Relaxed crystal structures

Ni6SiSe2 (I4mm), relaxed in r2SCAN:
{"group": "I4mm", "cell": {"a": 3.552, "c": 18.226}, "sites": [["Ni", "2a", 0, 0, 0], ["Ni", "2a", 0, 0, 0.299], ["Ni", "4b", 0, 0.5, 0.0915], ["Ni", "4b", 0, 0.5, 0.4082], ["Si", "2a", 0, 0, 0.4984], ["Se", "2a", 0, 0, 0.1733], ["Se", "2a", 0, 0, 0.8176]]}

Ni2BeSi (P21), relaxed in PBEsol:
{"group": "P2_1", "cell": {"a": 4.294, "b": 4.33, "c": 4.29, "beta": 89.44}, "sites": [["Ni", "2a", 0.1486, 0.145, 0.8916], ["Ni", "2a", 0.356, 0.8555, 0.3935], ["Si", "2a", 0.835, 0.8463, 0.6099], ["Be", "2a", 0.652, 0.1545, 0.0881]]}

Ni4GeSi3 (Pm), relaxed in r2SCAN:
{"group": "Pm", "cell": {"a": 5.158, "b": 3.377, "c": 5.623, "beta": 90.06}, "sites": [["Ni", "1a", 0.008, 0, 0.188], ["Ni", "1a", 0.5139, 0, 0.306], ["Ni", "1b", 0.9894, 0.5, 0.8192], ["Ni", "1b", 0.5043, 0.5, 0.6948], ["Ge", "1a", 0.1848, 0, 0.5877], ["Si", "1a", 0.6829, 0, 0.9197], ["Si", "1b", 0.8186, 0.5, 0.4136], ["Si", "1b", 0.3217, 0.5, 0.0836]]}

NiBeSi (Pnma), relaxed in r2SCAN:
{"group": "Pnma", "cell": {"a": 6.481, "b": 3.806, "c": 6.105}, "sites": [["Be", "4c", -0.1566, 0.25, 0.7927], ["Ni", "4c", 0.1345, 0.25, 0.0078], ["Si", "4c", 0.8277, 0.25, 0.1911]]}

LiNi2BeSi2 (P-3m1), relaxed in r2SCAN:
{"group": "P-3m1", "cell": {"a": 3.901, "c": 4.758}, "sites": [["Be", "1a", 0, 0, 0], ["Li", "1b", 0, 0, 0.5], ["Ni", "2d", "1/3", "2/3", 0.1943], ["Si", "2d", "1/3", "2/3", 0.6958]]}

Ni3BeSi4 (R3m), relaxed in r2SCAN:
{"group": "R3m", "cell": {"a": 3.775, "c": 23.148}, "sites": [["Si", "3a", 0, 0, 0], ["Ni", "3a", 0, 0, 0.4895], ["Ni", "3a", 0, 0, 0.2906], ["Ni", "3a", 0, 0, 0.6875], ["Be", "3a", 0, 0, 0.3934], ["Si", "3a", 0, 0, 0.5861], ["Si", "3a", 0, 0, 0.1896], ["Si", "3a", 0, 0, 0.7849]]}
